Relaxed surfaces of CoFe2Al (P4/nmm)

Miller indices refer to the conventional cell with roughly a = 4.0 Å, c = 5.7 Å. A slab's termination, or an adsorbate's site, needn't be the most stable one. Unless it was free, the lattice is the bulk crystal's, which may come from another functional.

A (301) slab (16 Al, 16 Co and 32 Fe atoms, net moment 105.8 μB), relaxed in r2SCAN:
64
Lattice="3.9889 0 0 0 18.1577 0 0 0 24.4976" pbc="T T F"
Fe 0.997 4.343 7.18
Co 2.992 5.637 7.489
Al 0.997 7.008 7.625
Fe 0.997 14.705 7.571
Al 2.992 16.255 7.659
Co 0.997 17.55 8.045
Fe 2.992 8.434 8.051
Fe 2.992 0.719 8.422
Fe 0.997 9.869 8.492
Fe 0.997 2.207 8.658
Co 2.992 11.246 8.677
Al 2.992 3.695 8.961
Al 0.997 12.598 8.971
Fe 2.992 14.164 9.124
Co 0.997 5.136 9.318
Fe 2.992 6.525 9.699
Fe 0.997 15.693 9.676
Fe 0.997 7.979 9.991
Co 2.992 17.077 9.984
Al 0.997 0.286 10.303
Al 2.992 9.491 10.373
Fe 2.992 1.799 10.602
Co 0.997 10.863 10.659
Fe 2.992 12.301 10.939
Fe 0.997 3.274 10.954
Fe 0.997 13.733 11.247
Co 2.992 4.661 11.258
Al 0.997 6.038 11.609
Al 2.992 15.205 11.574
Fe 2.992 7.544 11.949
Co 0.997 16.608 11.919
Fe 2.992 18.029 12.231
Fe 0.997 9.021 12.267
Fe 0.997 1.349 12.548
Co 2.992 10.441 12.578
Al 2.992 2.854 12.889
Al 0.997 11.845 12.923
Co 0.997 4.231 13.24
Fe 2.992 13.316 13.251
Fe 2.992 5.618 13.544
Fe 0.997 14.749 13.558
Co 2.992 16.186 13.839
Fe 0.997 7.093 13.896
Al 0.997 17.559 14.125
Al 2.992 8.607 14.195
Fe 2.992 0.913 14.507
Co 0.997 9.973 14.514
Fe 0.997 2.367 14.799
Fe 2.992 11.357 14.822
Co 2.992 3.756 15.18
Fe 0.997 12.886 15.373
Al 0.997 5.197 15.536
Al 2.992 14.452 15.527
Fe 2.992 6.685 15.84
Co 0.997 15.803 15.821
Fe 2.992 17.181 16.005
Fe 0.997 8.173 16.076
Fe 0.997 0.458 16.446
Co 2.992 9.499 16.453
Al 0.997 10.794 16.838
Al 2.992 1.884 16.873
Fe 2.992 12.345 16.926
Co 0.997 3.255 17.009
Fe 2.992 4.549 17.317
